Relaxed structures from a DFT study of gaseous TiCl4(OH2); name: aquatetrachlorotitanium

They can include metastable forms and fragments. An ion may have rearranged or come apart. Learned potentials proposed many of the starting structures.

The neutral form of TiCl4(OH2) (4 Cl, 2 H, 1 O and 1 Ti atoms, singlet), relaxed in ωB97X-D3(BJ):
8
pbc="F F F"
Ti 0.461 0.57 -0.335
Cl 1.726 -1.24 -0.444
Cl -1.442 0.738 -1.447
Cl 1.661 1.829 -1.634
Cl 0.585 1.708 1.508
O -0.832 -0.879 0.89
H -0.439 -1.759 0.938
H -1.72 -0.966 0.524

The cation of TiCl4(OH2) (4 Cl, 2 H, 1 O and 1 Ti atoms, charge +1, doublet), relaxed in ωB97X-D3(BJ):
8
pbc="F F F"
Ti 0.508 0.389 -0.173
Cl 2.039 -1.077 -0.339
Cl -1.276 0.957 -1.545
Cl 1.092 1.79 -1.888
Cl 0.835 1.592 1.531
O -0.837 -0.983 0.627
H -0.559 -1.743 1.157
H -1.802 -0.925 0.63

The anion of TiCl4(OH2) (4 Cl, 2 H, 1 O and 1 Ti atoms, charge -1, doublet), relaxed in ωB97X-D3(BJ):
8
pbc="F F F"
Ti 0.49 0.558 -0.194
Cl 1.479 -1.527 -0.615
Cl -1.491 0.807 -1.427
Cl 1.865 1.863 -1.504
Cl 0.805 1.618 1.798
O -0.947 -0.874 0.938
H -0.503 -1.692 0.667
H -1.697 -0.753 0.337

The neutral form of TiCl3(OH2) (3 Cl, 2 H, 1 O and 1 Ti atoms, doublet), relaxed in ωB97X-D3(BJ):
7
pbc="F F F"
Ti -0.018 0.605 0.669
Cl -1.241 2.413 0.315
Cl -1.057 -1.137 1.683
Cl 2.173 0.705 1.03
O -0.081 -0.55 -1.08
H 0.628 -0.594 -1.731
H -0.404 -1.442 -0.885

The cation of TiCl3(OH2) (3 Cl, 2 H, 1 O and 1 Ti atoms, charge +1, singlet), relaxed in ωB97X-D3(BJ):
7
pbc="F F F"
Ti 0.188 0.457 0.596
Cl -0.462 2.415 0.138
Cl -0.863 -0.405 2.217
Cl 2.284 0.387 0.857
O -0.291 -0.729 -0.982
H -0.031 -0.59 -1.906
H -0.827 -1.534 -0.92

The anion of TiCl3(OH2) (3 Cl, 2 H, 1 O and 1 Ti atoms, charge -1, triplet), relaxed in ωB97X-D3(BJ):
7
pbc="F F F"
Ti -0.128 0.635 0.653
Cl -1.267 2.667 1.081
Cl -1 -1.43 1.569
Cl 2.239 0.685 0.138
O -0.186 -0.576 -1.275
H 0.782 -0.59 -1.353
H -0.44 -1.392 -0.813
